Relaxed surfaces of CuNbWO6 (P-421m)

Miller indices refer to the conventional cell with roughly a = 4.7 Å, c = 9.3 Å. A slab's termination, or an adsorbate's site, needn't be the most stable one. Unless it was free, the lattice is the bulk crystal's, which may come from another functional.

A (001) slab with CO added as an adsorbate (1 C, 4 Cu, 4 Nb, 25 O and 4 W atoms), relaxed in r2SCAN with the first 12 atoms held:
38
Lattice="4.6796 4.6796 0 -4.6796 4.6796 0 0 0 22.3908" pbc="T T F"
Cu -2.348 4.681 6.232
Cu 2.336 4.681 6.229
O 0.982 1.359 6.292
O -0.989 3.328 6.291
O 0.98 6.034 6.291
O -0.992 8.003 6.291
W 0 2.348 7.377
W -0.007 7.017 7.377
O -3.374 3.651 7.86
O 1.307 3.655 7.865
O -1.317 5.707 7.864
O 3.364 5.711 7.86
Nb -2.335 4.661 9.148
Nb 2.333 4.699 9.139
O 0.912 1.422 9.199
O -0.929 3.262 9.202
O 0.914 6.103 9.179
O -0.92 7.937 9.176
O 1.422 3.746 10.683
O -3.273 3.781 10.719
O -1.443 5.61 10.719
O 3.266 5.59 10.685
Nb -0.027 7.032 10.733
Nb 0.029 2.322 10.78
O -1.018 3.35 12.014
O 1.018 6.001 11.987
O -1.027 8.047 12.037
O 1.011 1.322 12.123
W -2.314 4.642 12.511
W 2.335 4.691 12.487
O 1.331 3.724 13.549
O -3.297 3.66 13.604
O -1.329 5.627 13.602
O 3.294 5.689 13.555
Cu 0.028 6.982 13.637
Cu 0.391 1.969 14.058
C 0.83 1.475 15.73
O 1.104 1.165 16.786

A (001) slab with H2O added as an adsorbate (4 Cu, 2 H, 4 Nb, 25 O and 4 W atoms), relaxed in r2SCAN with the first 12 atoms held:
39
Lattice="4.6796 4.6796 0 -4.6796 4.6796 0 0 0 22.3908" pbc="T T F"
Cu -2.348 4.681 6.232
Cu 2.336 4.681 6.229
O 0.982 1.359 6.292
O -0.989 3.328 6.291
O 0.98 6.034 6.291
O -0.992 8.003 6.291
W 0 2.348 7.377
W -0.007 7.017 7.377
O -3.374 3.651 7.86
O 1.307 3.655 7.865
O -1.317 5.707 7.864
O 3.364 5.711 7.86
Nb -2.313 4.643 9.145
Nb 2.33 4.701 9.145
O 0.911 1.426 9.197
O -0.93 3.261 9.19
O 0.917 6.104 9.18
O -0.924 7.934 9.184
O -3.258 3.764 10.717
O 1.414 3.757 10.7
O -1.429 5.591 10.719
O 3.258 5.599 10.697
Nb -0.025 7.032 10.741
Nb 0.051 2.296 10.764
O 1.007 5.992 12.014
O -1.029 8.047 12.034
O 1.036 1.294 12.054
O -1.01 3.353 12.052
W -2.304 4.63 12.503
W 2.326 4.688 12.506
O -3.32 3.675 13.603
O 1.359 3.711 13.6
O -1.364 5.654 13.625
O 3.284 5.69 13.589
Cu 0.006 7.001 13.644
Cu 0.13 2.208 13.772
H -2.669 5.985 15.207
O 1.09 1.36 15.51
H -3.873 5.118 15.557

A (001) slab with H2O added as an adsorbate (4 Cu, 2 H, 4 Nb, 25 O and 4 W atoms), relaxed in r2SCAN with the first 12 atoms held:
39
Lattice="4.6796 4.6796 0 -4.6796 4.6796 0 0 0 22.3908" pbc="T T F"
Cu -2.348 4.681 6.232
Cu 2.336 4.681 6.229
O 0.982 1.359 6.292
O -0.989 3.328 6.291
O 0.98 6.034 6.291
O -0.992 8.003 6.291
W 0 2.348 7.377
W -0.007 7.017 7.377
O -3.374 3.651 7.86
O 1.307 3.655 7.865
O -1.317 5.707 7.864
O 3.364 5.711 7.86
Nb -2.315 4.642 9.146
Nb 2.331 4.702 9.144
O 0.911 1.423 9.195
O -0.928 3.261 9.189
O 0.914 6.102 9.177
O -0.923 7.939 9.182
O -3.258 3.762 10.715
O 1.41 3.753 10.695
O -1.427 5.595 10.715
O 3.257 5.603 10.693
Nb -0.026 7.031 10.738
Nb 0.054 2.297 10.763
O -1.017 3.348 12.048
O 1.012 5.998 12.009
O -1.032 8.05 12.031
O 1.035 1.29 12.053
W -2.304 4.624 12.504
W 2.33 4.69 12.508
O -3.32 3.675 13.61
O 1.343 3.732 13.598
O -1.363 5.649 13.62
O 3.286 5.675 13.604
Cu 0.01 6.992 13.63
Cu 0.139 2.197 13.755
H -2.658 6.042 15.219
H -3.801 5.068 15.417
O 1.09 1.328 15.484

A (001) slab (4 Cu, 4 Nb, 24 O and 4 W atoms), relaxed in r2SCAN with the first 12 atoms held:
36
Lattice="4.6796 4.6796 0 -4.6796 4.6796 0 0 0 22.3908" pbc="T T F"
Cu -2.348 4.681 6.232
Cu 2.336 4.681 6.229
O 0.982 1.359 6.292
O -0.989 3.328 6.291
O 0.98 6.034 6.291
O -0.992 8.003 6.291
W 0 2.348 7.377
W -0.007 7.017 7.377
O -3.374 3.651 7.86
O 1.307 3.655 7.865
O -1.317 5.707 7.864
O 3.364 5.711 7.86
Nb -2.345 4.67 9.148
Nb 2.345 4.689 9.148
O 0.914 1.418 9.187
O -0.926 3.256 9.186
O 0.917 6.103 9.185
O -0.921 7.94 9.186
Nb 0.01 2.339 10.745
O -3.263 3.758 10.705
O 1.416 3.755 10.707
O -1.422 5.599 10.707
O 3.256 5.596 10.704
Nb -0.007 7.015 10.745
O 1.025 1.305 12.032
O -1.032 3.361 12.03
O 1.029 5.991 12.029
O -1.029 8.047 12.032
W -2.341 4.67 12.517
W 2.34 4.68 12.517
Cu 0.001 2.338 13.648
O -3.326 3.69 13.606
O 1.356 3.697 13.604
O -1.359 5.655 13.604
O 3.323 5.662 13.607
Cu -0.003 7.013 13.647
